Relaxed structures: amorphous SiO2/HfO2 with an oxide layer of 75% Ta and 25% W

Each slab has the added oxide between SiO2 below and HfO2 above. Learned potentials melted, quenched and relaxed it. DFT then relaxed only its middle, for up to 12 steps.

A slab (Hf24O117Si24Ta6W2), relaxed in r2SCAN:
173
Lattice="10.5 0 0 0 10.5 0 0 0 30" pbc="T T F"
O 3.533 9.895 5.225
O 1.272 0.677 5.314
O 3.287 2.171 5.281
O 3.229 7.18 5.575
O 9.991 2.781 5.668
Si 2.821 0.724 5.828
O 2.45 4.68 5.792
O 9.232 0.253 6.017
O 5.011 3.895 5.969
Si 0.002 1.269 6.075
O 7.404 2.807 6.125
Si 3.462 3.5 6.188
Si 3.416 8.642 6.256
Si 2.376 6.126 6.486
Si 8.826 3.444 6.596
O 0.836 6.633 6.648
O 8.62 5.064 6.695
Si 6.089 3.212 6.972
O 1.993 8.897 7.052
O 7.237 9.408 7.143
O 4.726 8.61 7.189
Si 8.752 9.887 7.317
O 3.221 0.674 7.434
O 6.768 6.92 7.388
O 9.786 8.64 7.489
O 0.48 1.343 7.635
Si 0.744 7.982 7.578
O 5.498 1.942 7.794
O 3.233 3.182 7.787
Si 7.53 5.58 7.811
Si 6.188 8.374 7.807
O 6.457 4.384 8.024
O 3.021 6.167 8.001
O 9.069 2.975 8.138
Si 3.953 1.817 8.336
O 8.807 0.345 8.636
Si 9.789 1.639 8.695
O 1.091 7.565 9.112
O 8.269 5.812 9.253
Si 2.441 6.713 9.411
O 6.02 8.557 9.414
O 3.891 1.63 9.922
O 3.622 7.579 10.025
O 10.333 1.944 10.181
O 2.09 5.524 10.43
Si 4.866 8.422 10.558
O 8.381 3.602 10.752
Si 8.258 5.217 10.761
O 4.226 9.816 11.014
Si 4.447 0.876 11.246
O 6.035 1.109 11.398
Si 9.376 2.497 11.366
O 6.843 5.54 11.463
O 9.55 5.805 11.595
O 2.491 3.357 11.8
Si 2.665 4.96 11.817
O 8.582 1.174 11.89
O 5.475 7.705 11.863
O 4.215 5.38 12.054
Si 5.624 6.159 12.329
Si 7.12 1.22 12.563
O 3.761 1.33 12.642
O 10.095 3.195 12.631
O 0.481 8.083 12.553
O 1.677 5.484 13.034
Si 2.689 2.437 13.13
W 10.315 6.644 13.122
O 6.969 2.652 13.297
O 1.326 1.676 13.609
O 6.983 0.001 13.678
O 8.711 7.144 13.748
O 6.007 6.105 13.885
Si 0.031 2.558 14.07
O 3.127 3.519 14.291
Si 7.692 3.034 14.703
O 8.227 4.57 14.734
O 9.089 2.122 14.765
O 0.485 6.344 14.915
O 3.254 6.649 14.978
O 0.555 3.713 15.09
Ta 2.25 5.096 15.087
Ta 7.444 6.228 15.239
W 7.005 9.793 15.405
O 6.288 8.095 15.547
O 6.63 2.789 15.845
O 8.605 10.007 16.144
O 0.693 1.351 16.216
O 5.947 0.21 16.337
O 8.671 7.117 16.316
O 0.473 8.745 16.428
Hf 4.567 6.846 16.502
O 3.755 4.808 16.584
O 6.309 5.628 16.602
O 1.372 5.183 16.891
Hf 0.049 6.84 16.966
O 3.756 1.823 17.096
Hf 0.101 3.187 17.105
Hf 5.055 3.163 17.06
O 3.792 8.501 17.094
Ta 0.019 10.391 17.133
O 9.428 4.862 17.634
O 9.343 1.68 17.84
O 1.545 3.161 18.382
O 1.583 10.372 18.376
O 1.583 7.112 18.473
O 6.328 2.645 18.606
Hf 2.573 5.081 18.704
O 4.208 6.534 18.666
O 9.631 9.797 18.804
O 7.106 7.07 18.948
O 9.541 7.134 18.863
Hf 2.993 8.694 18.899
Hf 2.936 1.627 19.027
O 4 3.568 18.975
O 7.157 10.328 19.038
O 4.129 10.411 19.06
Ta 8.375 5.385 19.235
Ta 8.057 1.757 19.361
Ta 8.102 8.657 19.515
O 8.597 3.504 19.587
O 6.656 5.021 20.125
O 1.554 5.333 20.326
Hf 5.42 6.764 20.393
O 1.592 1.374 20.485
Hf 5.421 3.368 20.459
Hf 0.47 6.947 20.463
O 1.491 8.7 20.528
Hf 0.383 10.425 20.476
Hf 5.55 10.441 20.473
O 4.175 8.45 20.665
O 9.227 1.19 20.759
O 4.183 1.68 20.812
O 6.688 1.653 20.836
O 9.283 5.617 20.821
O 6.69 8.644 20.812
O 4.292 5.154 20.955
O 9.34 8.585 20.958
O 5.304 6.87 22.547
O 0.056 3.363 22.567
O 5.303 3.368 22.551
O 0.055 6.865 22.568
O 0.054 10.361 22.565
O 5.302 10.371 22.55
O 2.778 3.368 22.749
O 2.775 6.868 22.744
O 2.775 10.365 22.746
O 8.029 3.371 22.756
O 8.031 6.873 22.756
O 8.028 10.374 22.757
Hf 3.895 1.617 23.032
Hf 3.894 5.12 23.031
Hf 3.894 8.618 23.029
Hf 9.146 1.621 23.051
Hf 9.146 5.121 23.052
Hf 9.146 8.623 23.05
Hf 1.315 3.365 24.146
Hf 6.556 3.372 24.139
Hf 1.314 6.866 24.146
Hf 6.556 6.873 24.136
Hf 1.313 10.364 24.144
Hf 6.554 10.373 24.139
O 0.023 1.615 24.52
O 5.264 1.624 24.507
O 0.018 5.113 24.525
O 5.263 5.125 24.506
O 0.019 8.621 24.523
O 5.263 8.622 24.503
O 2.465 1.614 24.564
O 7.706 1.624 24.574
O 2.461 5.119 24.564
O 7.703 5.123 24.569
O 2.462 8.613 24.564
O 7.703 8.624 24.57

A slab (Hf24O117Si24Ta6W2), relaxed in r2SCAN:
173
Lattice="10.5 0 0 0 10.5 0 0 0 30" pbc="T T F"
O 6.418 1.572 5.224
O 6.151 4.342 5.25
O 4.098 6.416 5.225
O 1.29 6.825 5.269
O 8.534 3.008 5.397
O 9.166 7.465 5.37
O 7.341 9.453 5.531
O 0.769 2.7 5.796
Si 6.956 3.012 5.793
O 6.619 6.899 5.801
O 4.811 10.078 5.789
O 10.021 4.987 5.859
Si 5.498 5.743 5.857
Si 6.309 0.128 5.983
Si 10.364 6.546 6
Si 2.75 7.057 5.964
Si 7.791 7.989 6.084
Si 9.867 3.431 6.205
O 2.774 8.665 6.195
O 2.642 0.963 6.254
Si 3.431 10.082 6.618
Si 2.055 2.389 6.752
O 3.116 3.634 6.773
O 6.863 2.955 7.427
O 5.06 5.32 7.364
O 2.64 6.227 7.358
O 6.517 0.387 7.568
O 10.346 6.828 7.61
Si 3.524 4.917 7.717
O 8.091 8.083 7.692
O 9.66 3.035 7.779
O 3.594 10.123 8.224
O 1.585 2.335 8.31
Si 6.589 1.735 8.454
Si 9.029 7.041 8.531
O 8.13 5.674 8.705
Si 0.206 2.873 9.001
O 5.182 2.025 9.193
O 3.412 4.582 9.268
O 7.648 1.405 9.625
O 0.22 4.283 9.847
Si 3.275 9.797 9.808
O 6.016 4.503 9.97
O 9.533 7.612 9.965
O 10.25 1.763 10.063
Si 7.292 5.464 10.064
O 1.718 9.759 10.288
O 6.812 6.976 10.417
O 3.921 8.388 10.356
Si 4.473 4.554 10.48
O 3.798 0.529 10.715
Si 4.769 1.79 10.75
O 7.195 9.616 10.955
Si 7.386 0.721 11.081
O 8.335 4.78 11.099
O 4.159 3.187 11.303
Si 9.95 4.617 11.261
O 4.323 5.894 11.316
Si 9.809 7.508 11.576
Si 7.006 8.121 11.554
O 6.039 1.393 11.673
Si 10.045 1.784 11.67
Si 4.22 7.454 11.676
O 10.457 6.035 11.867
Si 1.312 9.9 11.873
O 8.613 1.129 12.03
O 0.287 8.659 12.124
O 10.182 3.314 12.208
O 0.66 0.82 12.267
O 8.373 7.712 12.33
O 5.601 8.02 12.364
O 3.078 7.398 12.817
O 2.507 9.832 12.953
Ta 2.754 8.489 14.34
O 5.507 4.848 15.035
O 4.258 7.982 15.185
O 1.479 7.462 15.265
O 1.02 4.521 15.588
O 2.573 10.215 15.566
O 4.42 1.883 15.759
O 6.806 8.223 15.843
Ta 5.733 3.272 15.978
O 7.413 2.513 16.097
Hf 5.655 6.722 16.115
O 10.418 1.697 16.427
Ta 1.475 6.148 16.665
W 3.317 0.689 16.844
O 7.318 5.564 16.81
O 8.412 10.126 16.846
Ta 0.761 3.257 16.923
O 3.346 5.763 16.937
O 10.006 6.347 16.963
O 2.563 2.609 17.251
O 4.711 10.209 17.252
Hf 8.602 1.422 17.407
Hf 6.719 9.358 17.514
O 5.287 3.772 17.672
O 9.414 3.696 17.781
O 5.629 7.517 17.941
Ta 8.713 5.441 17.952
O 1.405 4.677 18.127
O 2.193 0.323 18.256
O 1.487 7.318 18.321
O 6.772 0.895 18.405
Hf 3.5 4.265 18.483
O 9.624 1.242 19.216
O 7.513 8.706 19.315
O 4.234 2.258 19.641
O 4.564 5.754 19.597
O 7.516 5.754 19.564
O 9.961 6.159 19.568
O 10.183 9.038 19.736
Hf 6.013 7.32 19.9
O 4.941 9.233 19.854
Hf 0.927 0.306 19.951
W 0.779 7.492 19.969
Hf 6.156 1.493 20.161
O 2.573 4.185 20.316
O 2.113 8.877 20.339
O 7.477 2.905 20.383
O 1.016 2.205 20.592
Hf 9.204 2.139 21.074
O 1.779 6.525 21.097
Hf 8.543 9.202 21.118
O 7.59 0.439 21.179
Hf 3.052 2.412 21.237
Hf 8.739 5.846 21.246
O 2.496 0.435 21.314
Hf 3.575 5.588 21.31
Ta 3.776 9.431 21.253
O 7.381 7.458 21.517
O 10.079 0.272 21.702
O 4.88 0.527 21.726
O 9.671 4.064 21.693
O 4.541 7.513 21.659
O 9.975 7.475 21.692
O 4.561 3.902 21.84
O 3.52 2.217 23.372
O 8.77 2.217 23.375
O 3.52 5.719 23.372
O 8.77 5.718 23.374
O 3.52 9.217 23.372
O 8.77 9.215 23.374
O 0.797 2.214 23.574
O 6.049 2.216 23.57
O 0.797 5.714 23.573
O 6.049 5.715 23.569
O 0.798 9.214 23.571
O 6.048 9.216 23.569
Hf 4.937 0.467 23.856
Hf 10.187 0.462 23.859
Hf 4.936 3.967 23.855
Hf 10.185 3.963 23.86
Hf 4.936 7.466 23.855
Hf 10.185 7.463 23.86
Hf 2.273 2.213 24.959
Hf 7.522 2.215 24.96
Hf 2.273 5.713 24.959
Hf 7.522 5.715 24.96
Hf 2.274 9.212 24.958
Hf 7.521 9.215 24.959
O 3.57 0.465 25.329
O 8.819 0.464 25.332
O 3.568 3.966 25.328
O 8.818 3.967 25.333
O 3.57 7.466 25.331
O 8.819 7.466 25.334
O 1.128 0.462 25.385
O 6.377 0.466 25.381
O 1.128 3.964 25.387
O 6.377 3.967 25.383
O 1.129 7.463 25.384
O 6.378 7.466 25.381

A slab (Hf24O117Si24Ta6W2), relaxed in r2SCAN:
173
Lattice="10.5 0 0 0 10.5 0 0 0 30" pbc="T T F"
O 2.559 4.74 5.223
O 4.433 6.752 5.237
O 5.259 4.156 5.293
O 10.474 4.151 5.56
Si 4.066 5.213 5.671
O 2.59 8.597 5.67
O 5.133 9.379 5.733
O 5.955 1.586 5.777
O 10.284 9.016 5.948
O 7.864 3.404 5.971
Si 4.122 8.143 6.076
Si 6.244 3.152 6.157
Si 1.242 4.993 6.175
O 0.971 6.608 6.206
O 7.634 10.082 6.234
Si 6.064 0.06 6.391
Si 1.165 8.214 6.377
Si 9.262 3.897 6.635
Si 8.955 9.348 6.873
O 3.843 5.244 7.27
O 9.126 5.378 7.277
O 8.441 7.936 7.447
O 5.896 3.523 7.703
O 1.379 4.453 7.726
O 4.256 7.725 7.674
O 9.848 2.943 7.849
O 5.434 0.229 7.891
O 1.408 8.662 7.91
O 6.817 6.023 8.05
Si 8.358 6.497 8.127
O 9.446 10.3 8.087
Si 3.867 6.323 8.464
Si 0.545 3.571 8.824
Si 6.134 4.733 8.764
O 7.447 1.292 9.117
O 2.444 6.473 9.137
Si 5.839 1.008 9.288
Si 1.737 7.919 9.301
Si 8.643 0.221 9.45
O 4.855 5.503 9.458
O 4.85 2.25 9.728
O 1.19 2.359 9.688
O 8.692 6.461 9.692
O 0.113 4.718 9.908
O 7.015 4.173 9.998
O 0.399 7.542 10.068
O 7.921 9.384 10.106
O 2.785 8.723 10.205
Si 10.103 6.173 10.408
O 9.672 0.875 10.505
O 5.351 8.141 10.533
O 5.746 0.091 10.629
Si 0.57 1.542 10.975
Si 6.537 9.201 10.961
Si 4.638 2.662 11.314
Si 3.912 8.328 11.296
O 1.509 0.347 11.536
Si 7.064 3.889 11.59
O 4.114 4.153 11.755
O 6.133 2.61 11.947
O 3.647 1.65 11.995
O 8.543 3.472 11.978
O 10.004 6.188 11.985
O 0.398 2.583 12.213
O 3.718 6.955 12.165
O 3.773 9.541 12.342
Si 2.838 0.364 12.474
O 6.493 5.152 12.454
O 6.793 8.783 12.492
Ta 4.685 5.537 12.973
Si 9.668 3.169 13.082
Si 9.757 6.122 13.555
O 9.884 4.531 13.898
O 2.614 0.539 14.047
O 8.454 7.015 13.97
O 9.249 2.033 14.168
Ta 6.797 8.412 14.406
O 7.735 10.213 14.432
O 3.969 4.866 14.549
O 5.605 6.744 14.483
O 0.337 6.866 14.529
O 5.242 9.293 14.988
W 8.972 0.654 15.383
O 9.909 9.466 15.361
Hf 3.927 0.191 15.462
Ta 9.618 7.652 15.811
O 7.713 8.136 16.062
O 5.209 1.498 16.214
Hf 4.83 5.703 16.198
O 9.009 5.704 16.308
O 6.364 4.454 16.384
O 0.1 1.013 16.47
O 2.758 1.782 16.642
O 7.995 1.184 16.666
O 2.722 9.619 16.691
O 3.468 6.811 17.376
O 10.46 7.637 17.438
Ta 1.559 0.657 17.516
O 3.726 4.379 17.526
Ta 7.729 5.221 17.474
Hf 4.461 2.168 17.842
O 6.274 6.548 17.823
Hf 3.22 8.616 18.495
O 3.555 0.412 18.694
O 8.362 3.912 18.694
W 2.875 5.469 18.834
O 5.239 8.786 18.777
O 1.262 9.555 18.783
O 5.852 1.079 18.913
O 1.37 4.494 18.876
O 8.478 6.414 18.992
O 1.378 1.709 19.102
O 5.543 3.566 19.086
O 8.408 8.79 19.18
O 1.913 7.065 19.29
O 8.746 1.089 19.417
Ta 6.785 7.756 19.388
Hf 10.359 7.863 19.435
Hf 7.266 2.369 19.577
O 4.354 6.267 19.813
O 3.237 4.212 20.422
Hf 4.936 10.495 20.425
Hf 1.612 0.051 20.632
Hf 1.375 3.136 20.588
O 3.278 9.211 20.56
Hf 5.28 4.725 20.738
Hf 8.735 5.145 20.653
Hf 8.45 10.226 20.708
O 6.585 9.167 20.802
O 10.353 9.38 20.832
O 10.211 3.974 20.942
O 6.737 6.481 20.902
O 7.117 3.889 21.048
O 10.078 6.691 21.044
O 3.261 1.382 21.148
O 6.807 1.194 21.198
O 0.252 1.485 21.235
O 1.596 0.14 22.762
O 5.095 0.141 22.762
O 8.598 0.14 22.762
O 1.595 5.391 22.76
O 5.096 5.391 22.761
O 8.597 5.391 22.759
O 1.596 2.666 22.954
O 5.096 2.666 22.956
O 8.594 2.666 22.954
O 1.595 7.918 22.952
O 5.096 7.918 22.955
O 8.595 7.917 22.954
Hf 3.345 1.551 23.245
Hf 6.845 1.552 23.245
Hf 10.344 1.551 23.244
Hf 3.345 6.802 23.243
Hf 6.845 6.802 23.243
Hf 10.345 6.801 23.242
Hf 1.596 4.137 24.343
Hf 5.096 4.138 24.344
Hf 8.595 4.138 24.343
Hf 1.596 9.387 24.344
Hf 5.096 9.388 24.345
Hf 8.597 9.387 24.345
O 3.345 0.181 24.72
O 6.845 0.18 24.719
O 10.346 0.182 24.719
O 3.345 5.432 24.717
O 6.847 5.431 24.716
O 10.345 5.432 24.717
O 3.346 2.99 24.77
O 6.845 2.989 24.772
O 10.345 2.99 24.767
O 3.345 8.24 24.769
O 6.846 8.239 24.771
O 10.346 8.239 24.768

A slab (Hf24O117Si24Ta6W2), relaxed in r2SCAN:
173
Lattice="10.5 0 0 0 10.5 0 0 0 30" pbc="T T F"
O 8.712 0.802 5.276
O 3.571 0.845 5.443
O 0.924 1.578 5.391
O 3.072 6.178 5.432
O 9.361 3.34 5.518
O 2.744 3.464 5.532
O 8.337 8.736 5.718
O 6.132 10.405 5.674
O 0.664 5.128 5.839
Si 9.87 1.815 5.856
O 8.807 6.131 5.928
O 4.128 8.732 5.902
Si 2.43 1.911 5.96
Si 7.721 10.218 6.02
Si 2.249 4.91 6.08
Si 4.583 10.281 6.201
Si 9.651 4.77 6.262
Si 3.612 7.319 6.488
Si 8.448 7.494 6.758
O 4.711 6.505 7.366
O 9.931 1.533 7.459
O 7.008 7.413 7.452
O 2.352 7.602 7.498
O 2.51 1.845 7.587
O 7.852 10.403 7.632
O 2.392 4.998 7.705
O 4.439 0.126 7.804
O 9.295 4.494 7.834
O 9.434 7.773 8.036
O 7.606 2.42 8.128
O 6.715 4.896 8.216
Si 6.062 6.389 8.227
Si 8.604 1.15 8.313
Si 2.115 6.365 8.537
Si 3.667 1.329 8.606
Si 7.96 3.932 8.587
O 4.771 2.489 8.982
O 0.686 6.454 9.252
Si 10.033 7.551 9.508
O 2.75 0.761 9.78
O 3.086 6.094 9.834
O 5.85 6.693 9.789
O 8.791 0.921 9.895
O 8.316 4.21 10.153
O 0.17 8.831 10.308
O 8.872 6.849 10.386
Si 5.156 2.691 10.604
O 6.664 2.182 10.905
O 5.125 4.28 10.859
Si 8.456 5.492 11.142
Si 5.627 5.79 11.12
Si 2.527 1.232 11.302
Si 8.018 1.331 11.276
O 2.431 8.023 11.337
Si 2.989 6.542 11.38
O 4.008 1.952 11.562
Si 1.16 8.959 11.639
O 1.335 2.271 11.682
O 7.041 5.753 11.91
O 1.96 10.35 11.945
O 4.5 6.547 11.984
O 7.441 0.088 12.104
O 9.184 2.03 12.203
O 9.533 5.184 12.271
O 2.126 5.634 12.44
Si 0.187 2.128 12.855
O 0.349 8.432 12.916
O 0.245 3.487 13.768
Si 9.829 4.796 13.796
O 0.595 0.98 13.905
O 5.449 9.414 13.91
Ta 7 0.017 14
O 6.22 1.701 14.014
Si 1.93 6.06 13.993
O 8.789 9.782 14.13
O 2.623 7.511 14.214
O 5.897 4.362 14.328
O 0.294 6.056 14.339
O 8.056 7.111 14.525
Hf 9.712 8.202 14.53
O 8.524 4.627 14.705
O 5.423 6.845 14.729
Ta 4.247 8.302 14.843
O 3.085 2.316 15.041
W 6.912 5.677 15.02
O 2.584 5.133 15.131
Hf 5.011 2.72 15.291
Hf 1.743 1.011 15.52
O 3.082 9.886 15.484
O 7.4 0.216 15.88
O 10.41 8.304 16.465
O 4.987 1.037 16.579
O 4.431 4.208 16.67
O 6.785 5.563 16.75
O 4.571 8.335 16.685
O 0.28 1.438 16.776
O 6.558 2.952 16.798
Ta 2.736 5.219 17.047
O 1.896 6.875 17.308
Ta 4.025 10.11 17.337
O 2.407 0.542 17.646
Hf 7.041 1.049 17.556
O 1.266 4.308 17.662
Ta 0.262 7.695 18.202
Ta 5.742 4.028 18.255
O 5.862 10.116 18.384
O 8.731 0.438 18.639
O 3.953 5.533 18.621
Hf 0.476 1.001 18.661
O 8.858 7.884 18.677
O 10.048 5.816 18.77
O 4.428 2.782 18.859
O 9.684 2.711 18.977
O 0.489 9.397 19.116
O 3.704 9.358 19.144
O 6.906 2.618 19.161
O 1.528 2.705 19.439
W 0.298 4.182 19.415
O 6.784 5.246 19.385
O 1.749 7.366 19.844
Hf 8.268 6.388 20.128
Hf 8.722 9.438 20.221
O 1.931 0.609 20.349
Hf 5.563 9.507 20.284
Hf 8.283 2.059 20.427
Hf 3.311 2.275 20.409
Hf 3.231 6.012 20.442
O 7.051 8.092 20.399
Hf 2.314 9.215 20.54
O 7.149 0.288 20.647
O 1.461 4.88 20.569
O 9.38 4.289 20.792
O 9.736 0.679 20.933
O 4.474 0.659 20.966
O 4.073 4.185 20.981
O 9.639 7.735 21.011
O 4.218 7.792 20.963
O 3.087 2.443 22.557
O 8.341 2.462 22.556
O 3.092 5.932 22.562
O 8.345 5.961 22.555
O 3.086 9.456 22.566
O 8.339 9.45 22.564
O 5.616 2.452 22.744
O 5.617 5.949 22.746
O 0.364 2.454 22.758
O 0.371 5.955 22.755
O 0.365 9.452 22.77
O 5.611 9.453 22.76
Hf 4.495 0.704 23.046
Hf 9.752 0.705 23.049
Hf 4.496 4.199 23.04
Hf 9.752 4.207 23.042
Hf 4.503 7.698 23.044
Hf 9.752 7.702 23.053
Hf 1.836 2.45 24.145
Hf 7.08 2.457 24.136
Hf 1.835 5.946 24.147
Hf 7.085 5.952 24.137
Hf 7.083 9.454 24.144
Hf 1.837 9.45 24.154
O 3.126 0.703 24.522
O 8.372 0.711 24.51
O 3.125 4.19 24.517
O 8.372 4.211 24.507
O 3.127 7.694 24.51
O 8.375 7.703 24.52
O 0.685 0.705 24.579
O 5.933 0.71 24.569
O 0.682 4.205 24.574
O 5.931 4.203 24.566
O 0.687 7.697 24.584
O 5.936 7.7 24.568

A slab (Hf24O117Si24Ta6W2), relaxed in r2SCAN:
173
Lattice="10.5 0 0 0 10.5 0 0 0 30" pbc="T T F"
O 4.519 5.859 5.172
O 6.736 7.377 5.311
O 4.384 8.617 5.274
O 4.951 3.143 5.507
O 8.844 5.83 5.65
O 5.227 0.574 5.709
Si 5.155 7.275 5.695
O 8.979 3.137 5.848
O 2.621 10.382 5.961
O 0.638 4.596 6.106
Si 4.517 4.554 6.163
Si 8.043 7.101 6.246
Si 4.161 9.939 6.181
O 9.036 8.365 6.308
O 8.569 0.456 6.355
O 1.422 2.11 6.416
Si 9.541 4.578 6.365
Si 5.426 1.963 6.524
Si 8.461 1.982 6.87
O 3.075 4.313 6.857
Si 1.598 0.597 6.997
Si 1.624 3.633 6.971
O 6.899 2.22 7.09
Si 9.264 9.726 7.145
O 0.322 10.137 7.189
O 5.689 4.797 7.27
O 5.017 7.252 7.322
O 7.51 6.721 7.744
O 4.37 9.854 7.82
O 4.508 1.939 7.878
O 9.303 4.631 7.999
Si 6.006 6.187 8.043
O 9.339 2.092 8.252
O 2.257 0.732 8.475
O 1.1 3.578 8.524
O 8.564 9.489 8.612
Si 3.866 0.668 8.661
Si 10.008 3.449 8.884
O 5.818 6.146 9.618
Si 8.049 9.426 10.142
O 4.05 0.846 10.248
O 9.865 3.327 10.458
O 6.585 9.637 10.465
O 3.67 5.411 10.919
O 1.755 2.06 11.101
Si 5.208 5.924 11.08
O 9.172 9.102 11.269
Si 2.905 0.947 11.393
Si 0.587 3.093 11.515
O 1.864 7.258 11.509
O 2.2 9.991 11.463
O 1.227 4.583 11.572
O 6.12 4.777 11.773
Si 2.336 5.721 11.78
O 5.235 7.304 11.937
Si 2.001 8.661 12.354
O 3.671 1.406 12.763
O 10.296 2.409 12.769
Si 9.473 8.734 12.866
O 9.007 7.197 13.13
O 0.574 8.846 13.118
O 7.57 3.053 13.236
Si 6.473 4.276 13.274
O 2.706 5.608 13.348
O 3.331 8.585 13.296
Si 4.842 7.961 13.372
O 9.611 4.65 13.542
Si 9.154 3.095 13.707
O 8.641 9.629 13.935
O 5.031 3.931 13.98
O 5.937 8.962 14.01
O 7.206 5.503 14.06
Si 8.78 5.913 14.08
O 4.735 6.695 14.396
Ta 3.9 2.116 14.508
W 3.591 5.337 14.968
O 2.841 3.644 15.079
O 9.262 2.509 15.203
O 2.739 1.081 15.436
Ta 7.376 9.169 15.361
O 5.42 1.72 15.497
O 9.255 6.114 15.596
O 2.359 6.299 15.882
O 6.489 7.618 16.168
O 4.744 5.203 16.464
O 8.793 8.464 16.497
O 6.899 10.482 16.511
O 1.821 9.155 16.663
Ta 9.522 2.385 17.105
O 0.417 1.195 17.209
O 0.02 3.894 17.318
W 2.148 7.621 17.332
O 4.014 7.569 17.296
Ta 5.734 1.499 17.427
O 7.485 2.44 17.375
Ta 9.111 6.783 17.374
O 4.258 0.06 17.506
Hf 2.457 1.165 17.48
Ta 5.691 6.574 17.46
O 4.066 2.585 17.583
O 7.48 5.685 17.638
O 0.509 6.823 17.627
O 5.867 7.925 19.039
O 8.831 7.87 19.02
O 6.011 0.18 19.122
O 8.973 0.234 19.096
O 2.101 2.615 19.126
O 2.314 5.217 19.093
O 5.504 5.289 19.054
O 9.366 5.393 19.132
O 2.427 7.991 19.136
O 2.347 0.038 19.156
O 5.839 2.758 19.21
O 9.265 2.848 19.203
Hf 3.906 3.945 19.445
Hf 0.543 4.129 19.435
Hf 7.542 4.16 19.395
Hf 4.084 9.522 19.387
Hf 7.624 9.468 19.602
Hf 9.314 1.383 20.741
Hf 9.349 6.813 20.748
Hf 2.107 1.319 20.802
Hf 5.871 1.49 20.837
O 7.444 5.605 20.776
Hf 2.199 6.7 20.763
Hf 5.67 6.693 20.774
O 4.115 0.358 20.881
O 0.546 5.521 20.933
O 3.973 5.572 20.97
O 0.46 0.361 21.087
O 0.534 2.896 21.141
O 4.007 2.891 21.137
O 7.504 2.938 21.142
O 4.105 8.171 21.094
O 7.522 0.314 21.183
O 0.493 7.978 21.187
O 7.542 8.141 21.206
O 2.27 7.006 22.84
O 5.763 7.001 22.844
O 9.262 7.002 22.841
O 2.273 1.75 22.865
O 5.766 1.748 22.866
O 9.26 1.747 22.867
O 2.27 4.276 23.05
O 2.272 9.533 23.038
O 5.775 9.531 23.041
O 9.27 9.531 23.039
O 5.765 4.274 23.06
O 9.266 4.273 23.055
Hf 0.518 3.162 23.347
Hf 0.521 8.416 23.318
Hf 4.022 8.414 23.32
Hf 7.52 8.413 23.322
Hf 4.017 3.158 23.352
Hf 7.515 3.16 23.353
Hf 2.273 0.492 24.442
Hf 5.773 0.492 24.445
Hf 9.27 0.492 24.444
Hf 2.269 5.754 24.429
Hf 5.766 5.754 24.436
Hf 9.267 5.754 24.431
O 0.519 1.787 24.817
O 4.019 1.786 24.826
O 7.515 1.788 24.828
O 0.517 7.046 24.79
O 4.015 7.046 24.797
O 7.515 7.046 24.799
O 0.52 4.606 24.865
O 4.014 4.604 24.872
O 7.518 4.607 24.871
O 0.522 9.844 24.856
O 4.023 9.842 24.856
O 7.524 9.843 24.861
